Relaxed structures from a DFT study of these cases:
- tetraisopropoxohafnium adsorbed on amorphous Al2O3 with 7.2 OH per nm²
- the reaction O-H* + Hf(OiPr)4 → O-Hf(OiPr)3* + iPrOH (Hf(OiPr)4 = tetraisopropoxohafnium) on amorphous Al2O3 with 7.2 OH per nm²
- the reaction Hf(OiPr)4 → Hf(OiPr)3* + OiPr* (Hf(OiPr)4 = tetraisopropoxohafnium) on amorphous Al2O3 with 7.2 OH per nm²

They can include metastable forms and reference structures, such as a clean host or a free molecule. Learned potentials proposed many of the starting structures, and made any amorphous part.

A slab (Al72C12H56HfO126), relaxed in r2SCAN+rVV10 with the first 104 atoms held:
267
Lattice="14.9465 0 0 -0.4733 14.8365 0 0 0 35" pbc="T T F"
H 10.179 3.767 6
H 2.469 11.185 6
H 1.038 0.044 6.198
H 8.275 7.462 6.198
H 3.041 3.541 6.731
H 10.277 10.959 6.731
O 0.355 0.411 6.761
O 10.582 3.503 6.828
O 7.592 7.829 6.761
O 2.872 10.921 6.828
H 12.92 3.476 7.071
H 5.21 10.894 7.071
O 3.419 3.941 7.52
O 10.655 11.36 7.52
H 5.532 0.909 7.611
H 12.769 8.327 7.611
O 12.959 4.206 7.703
H 6.51 6.627 7.696
O 5.249 11.624 7.703
H 13.746 14.045 7.696
O 0.908 3.279 7.923
O 9.609 5.759 7.856
O 8.144 10.697 7.923
O 1.899 13.177 7.856
O 2.869 1.349 8.008
O 5.553 1.782 8.013
O 10.106 8.767 8.008
O 12.79 9.2 8.013
O 9.796 0.95 8.106
Al 0.861 1.464 8.097
Al 9.611 2.621 8.104
O 7.967 3.343 8.13
Al 11.228 4.802 8.081
O 2.086 8.368 8.106
Al 8.097 8.882 8.097
Al 1.901 10.039 8.104
O 0.257 10.761 8.13
Al 3.518 12.22 8.081
O 6.422 5.827 8.281
O 13.659 13.245 8.281
Al 8.092 5.105 8.485
Al 0.382 12.523 8.485
Al 4.02 2.601 8.626
O 11.853 6.381 8.639
Al 11.257 10.019 8.626
O 4.143 13.8 8.639
O 14.058 1.818 8.656
O 6.348 9.236 8.656
Al 2.06 4.405 8.78
Al 10.14 7.227 8.85
Al 9.296 11.824 8.78
Al 2.43 14.646 8.85
Al 14.329 3.702 8.858
Al 6.62 11.12 8.858
O 3.364 5.818 9.201
O 10.6 13.236 9.201
Al 6.812 2.434 9.336
O 10.482 3.667 9.326
Al 14.048 9.853 9.336
O 2.772 11.086 9.326
Al 10.332 0.011 9.432
O 1.192 0.202 9.424
Al 2.622 7.429 9.432
O 8.428 7.62 9.424
O 5.396 3.583 9.509
O 0.506 5.039 9.528
Al 5.085 5.312 9.5
O 12.633 11.001 9.509
O 7.743 12.458 9.528
Al 12.322 12.73 9.5
O 2.82 3.28 9.972
O 10.057 10.698 9.972
Al 12.64 7.015 10.114
Al 4.93 14.433 10.114
O 6.635 0.832 10.174
Al 13.199 1.684 10.16
O 8.344 5.219 10.245
O 13.872 8.251 10.174
Al 5.489 9.102 10.16
O 0.634 12.638 10.245
O 11.574 0.961 10.329
O 3.864 8.38 10.329
O 13.266 3.426 10.36
O 5.556 10.844 10.36
O 3.74 0.205 10.503
O 10.977 7.623 10.503
O 8.234 2.634 10.619
O 0.524 10.052 10.619
Al 7.493 6.852 10.739
O 1.411 7.275 10.674
Al -0.216 14.27 10.739
O 8.648 14.694 10.674
Al 9.451 3.925 10.782
Al 1.741 11.344 10.782
O 5.783 6.028 10.955
O 13.02 13.446 10.955
O 13.334 5.786 11.122
O 5.624 13.205 11.122
Al 0.322 5.853 11.183
Al 7.559 13.271 11.183
O 14.385 0.993 11.252
O 6.675 8.411 11.252
Al 7.978 1.094 11.604
Al 0.268 8.512 11.604
Al 2.666 3.537 11.646
Al 9.892 10.981 11.645
Al 12.51 4.329 11.701
Al 4.802 11.751 11.709
O 2.995 11.9 11.935
O 10.704 4.462 11.957
Al 2.941 0.389 12.095
Al 11.048 0.92 12.082
Al 10.177 7.836 12.089
Al 3.338 8.323 12.073
O 1.128 4.37 12.189
O 8.622 6.933 12.212
O 8.36 11.804 12.212
O 0.898 14.375 12.209
O 4.003 4.334 12.502
O 11.253 11.753 12.502
O 9.549 1.703 12.567
O 2.846 2.08 12.576
O 0.138 6.919 12.618
O 1.839 9.114 12.563
O 4.65 9.435 12.647
O 10.067 9.527 12.581
O 7.383 14.337 12.618
O 12.363 2.038 12.67
Al 5.184 5.745 12.69
Al 12.423 13.181 12.681
O 6.609 1.686 12.75
O 13.909 9.11 12.807
Al 13.962 1.237 12.9
Al 6.247 8.652 12.899
O 3.71 6.908 13.063
O 10.957 14.335 13.057
O 11.389 7.211 13.175
O 6.646 4.76 13.317
O 13.904 12.199 13.314
O 3.612 14.559 13.267
O 12.694 4.531 13.513
O 6.226 7.061 13.534
O 5.005 11.936 13.499
O 13.464 14.478 13.521
Al 7.816 6.284 13.709
Al 0.133 13.724 13.722
Al 5.412 0.769 13.783
Al 6.642 3.098 13.82
Al 10.829 4.85 13.816
Al 12.659 8.207 13.801
Al 13.843 10.556 13.786
Al 3.186 12.351 13.812
Al 0.678 3.845 13.865
Al 7.878 11.287 13.897
O 14.48 2.516 13.963
O 6.771 9.925 13.961
Al 10.883 10.847 14.044
Al 3.682 3.442 14.053
Al 9.483 2.046 14.312
Al 0.335 6.873 14.32
Al 1.831 9.474 14.294
Al 7.559 14.289 14.319
O 9.103 5.158 14.351
Al 4.836 10.252 14.382
O 1.495 12.738 14.369
O 5.06 2.445 14.502
Al 12.559 2.786 14.462
O 10.796 3.169 14.543
O 12.303 9.888 14.494
O 3.079 10.632 14.494
H 8.68 4.246 14.658
O 8.073 2.918 14.789
O 2.059 3.144 14.772
O 0.099 5.203 14.8
O 0.389 10.42 14.778
O 9.269 10.548 14.784
H 0.803 11.348 14.831
O 9.495 0.323 14.869
O 3.994 5.087 14.91
Al 3.508 6.984 14.933
O 13.628 7.224 14.931
O 8.566 7.465 14.911
O 1.766 7.771 14.868
O 11.186 12.497 14.91
O 7.348 12.634 14.886
Al 10.735 14.396 14.924
O 5.93 14.69 14.922
O 1.19 0.103 14.995
Al 13.157 5.437 15.094
O 4.549 8.539 15.147
O 12.303 1.092 15.177
O 11.382 5.761 15.333
Al 5.56 12.963 15.512
O 3.722 13.074 15.492
Al 8.739 9.063 15.642
Al 1.543 1.682 15.674
Al 2.125 13.947 15.7
O 13.112 3.794 15.946
H 4.048 5.037 15.882
Al 9.861 6.533 15.86
O 5.311 11.106 15.949
H 11.204 12.462 15.884
H 12.509 1.002 16.118
H 4.777 8.523 16.087
O 3.087 0.865 16.218
H 13.929 3.431 16.348
O 10.265 8.321 16.346
H 6.068 10.681 16.418
H 3.846 1.143 16.735
O 3.547 6.664 16.681
O 10.84 14.12 16.697
O 7.553 9.611 16.779
O 0.436 2.306 16.855
H 10.768 8.586 17.117
H 1.426 8.781 17.111
H 7.838 14.739 17.094
H 6.059 1.053 17.23
O 9.193 5.907 17.308
H 3.063 7.21 17.301
H 14.554 10.449 17.322
O 1.792 13.246 17.279
O 5.537 13.185 17.32
H 10.126 14.43 17.253
H 1.197 12.494 17.354
H 7.346 9.075 17.547
O 2.239 10.616 17.484
H 0.197 1.765 17.609
H 9.322 4.996 17.565
Hf 3.757 11.871 17.718
C 1.468 9.526 17.922
H 8.076 13.185 17.922
C 7.633 14.179 18.01
C 5.927 0.595 18.215
C 0.041 9.978 18.207
C 6.138 14.074 18.256
H 4.863 0.471 18.438
H 14.358 9.129 18.484
O 4.878 10.523 18.577
H 5.972 8.18 18.672
H 8.112 14.708 18.838
H 3.13 8.588 18.933
H 6.347 1.267 18.966
H 0.033 10.692 19.034
C 2.097 8.87 19.142
H 6.824 10.56 19.169
H 5.974 13.633 19.245
H 1.533 7.984 19.445
O 3.526 12.831 19.383
C 5.852 10.181 19.527
H 2.431 14.556 19.485
C 5.937 8.663 19.653
H 0.89 12.686 19.812
H 2.117 9.577 19.976
C 2.748 13.726 20.137
H 5.053 8.275 20.164
H 6.818 8.362 20.224
C 1.498 13.028 20.649
H 5.541 11.906 20.796
C 5.563 10.82 20.877
H 4.489 14.757 20.901
H 4.585 10.493 21.24
H 1.777 12.164 21.256
H 0.896 13.704 21.261
C 3.584 14.28 21.281
H 6.323 10.532 21.607
H 3.493 0.184 21.852
H 3.879 13.473 21.954
